Relaxed point defects in Ca3Ga2In4As6 (C2/m)

Each is one defect in a periodic cell, named by the atoms that it adds and removes. Nearby atoms may have rearranged, and its site needn't be the most stable one. Unless it was free, the lattice is the bulk crystal's, which may come from another functional.

One Ga vacancy (As60Ca30Ga19In40, charge -3), relaxed in r2SCAN:
149
Lattice="4.7575 -12.369 8.695 -4.7575 -12.369 -8.695 13.1001 6.1845 -8.7026" pbc="T T T"
In 7.237 -8.251 -14.435
Ga 10.728 -6.181 -12.073
Ga 7.158 -12.348 -11.755
In 3.576 -10.31 -11.665
In 10.752 -10.259 -11.681
In 7.179 -8.199 -11.682
In 7.187 -4.169 -11.687
In 10.756 -2.105 -11.687
As 12.042 -12.359 -10.579
As 1.128 -10.408 -10.566
As 8.285 -10.404 -10.553
As 4.704 -8.145 -10.562
As 4.706 -4.222 -10.569
As 8.287 -1.961 -10.559
As 12.041 -0.006 -10.582
As 8.287 -14.317 -10.545
As 4.919 -12.361 -10.549
As 11.883 -8.181 -10.45
As 8.42 -6.185 -10.462
As 11.884 -4.182 -10.451
Ca 9.561 -16.458 -8.667
Ca 5.961 -14.464 -8.674
Ca 13.099 -14.451 -8.695
Ca 2.385 -12.365 -8.672
Ca 9.544 -12.354 -8.696
Ca 5.966 -10.251 -8.69
Ca 13.105 -10.276 -8.681
Ca 2.377 -8.308 -8.679
Ca 9.544 -8.258 -8.72
Ca 5.973 -6.185 -8.699
Ca 13.08 -6.183 -8.718
Ca 9.545 -4.111 -8.724
Ca 5.971 -2.118 -8.703
Ca 13.103 -2.091 -8.68
Ca 9.548 -0.016 -8.7
Ca 13.097 2.08 -8.696
Ca -4.714 -12.371 -8.613
Ca -1.197 -10.314 -8.61
As -3.56 -14.415 -6.971
As -0.016 -12.367 -6.955
As -3.554 -10.333 -6.971
As 10.593 -18.557 -6.805
As 7.221 -16.606 -6.82
As 3.657 -14.338 -6.801
As 10.76 -14.312 -6.809
As 7.016 -12.359 -6.821
As 3.657 -10.396 -6.805
As 10.777 -10.418 -6.801
As 0.063 -8.146 -6.813
As 7.221 -8.134 -6.805
As 3.434 -6.192 -6.83
As 10.583 -6.182 -6.8
As 7.215 -4.228 -6.813
As 10.776 -1.956 -6.806
As 7.011 -0.013 -6.833
As 10.757 1.939 -6.815
In 4.775 -16.496 -5.705
In 11.999 -16.495 -5.744
In -2.428 -16.417 -5.725
In 1.147 -14.351 -5.724
In 8.335 -14.416 -5.712
In 1.151 -10.384 -5.726
In 8.336 -10.311 -5.7
In -2.423 -8.326 -5.732
In 4.77 -8.241 -5.705
In 11.91 -8.244 -5.71
In 4.762 -4.143 -5.713
In 11.911 -4.126 -5.705
In 8.337 -2.058 -5.697
In 8.338 2.039 -5.706
Ga 8.368 -18.558 -5.616
Ga 4.773 -12.366 -5.625
Ga 11.922 -12.375 -5.616
Ga 1.19 -6.209 -5.621
Ga 8.345 -6.183 -5.608
Ga 4.778 -0.01 -5.62
Ga 11.917 0 -5.617
Ga 8.333 -18.554 -3.056
Ga 1.194 -18.549 -3.059
Ga 4.738 -12.361 -3.062
Ga 11.915 -12.38 -3.056
Ga 1.193 -6.178 -3.063
Ga 8.327 -6.174 -3.05
Ga 15.483 -6.179 -3.074
Ga 4.763 0.005 -3.062
In 4.769 -20.608 -2.979
In 4.77 -16.505 -2.969
In 1.151 -14.426 -2.972
In 8.335 -14.426 -2.977
In 1.152 -10.301 -2.973
In 8.34 -10.317 -2.964
In 15.504 -10.3 -2.973
In 4.766 -8.225 -2.968
In 11.922 -8.241 -2.969
In 4.767 -4.123 -2.977
In 11.92 -4.12 -2.963
In 1.201 -2.054 -2.962
In 15.499 -2.063 -2.967
In 8.335 -2.04 -2.959
As 2.333 -20.5 -1.875
As 6.092 -18.559 -1.852
As 2.337 -16.601 -1.861
As 5.889 -14.316 -1.859
As 2.513 -12.364 -1.858
As 5.891 -10.412 -1.852
As 13.047 -10.415 -1.854
As 2.335 -8.128 -1.856
As 9.468 -8.136 -1.853
As 16.609 -8.115 -1.867
As 13.241 -6.182 -1.854
As 2.332 -4.233 -1.871
As 16.611 -4.249 -1.865
As 5.886 -1.957 -1.865
As 2.53 0 -1.874
As 9.662 -12.372 -1.849
As 6.093 -6.172 -1.842
As 9.466 -4.222 -1.848
Ca 3.561 -18.573 0.024
Ca 7.145 -16.457 -0.001
Ca 3.558 -14.467 -0.004
Ca 7.139 -12.373 0.011
Ca 3.557 -10.269 0.001
Ca 10.726 -10.272 0.009
Ca 7.137 -8.283 0.014
Ca 14.32 -8.28 0.026
Ca 3.554 -6.163 0.033
Ca 10.722 -6.181 0.012
Ca 7.128 -4.057 0.032
Ca 3.558 -2.052 0.094
As 1.067 -18.54 1.902
As 4.822 -16.605 1.869
As 1.257 -14.312 1.883
As 8.396 -14.329 1.868
As 4.623 -12.372 1.874
As 1.256 -10.428 1.883
As 8.396 -10.419 1.871
As 4.821 -8.137 1.878
As 11.974 -8.141 1.87
As 1.065 -6.201 1.904
As 8.198 -6.18 1.867
As 4.82 -4.225 1.891
In 2.373 -16.495 2.995
In 5.944 -14.435 2.991
In 5.943 -10.312 2.996
In 2.367 -8.247 3.001
In 9.523 -8.236 2.981
Ga 2.379 -12.37 3.087
Ga 5.949 -6.167 3.08
In 5.962 -10.313 5.736
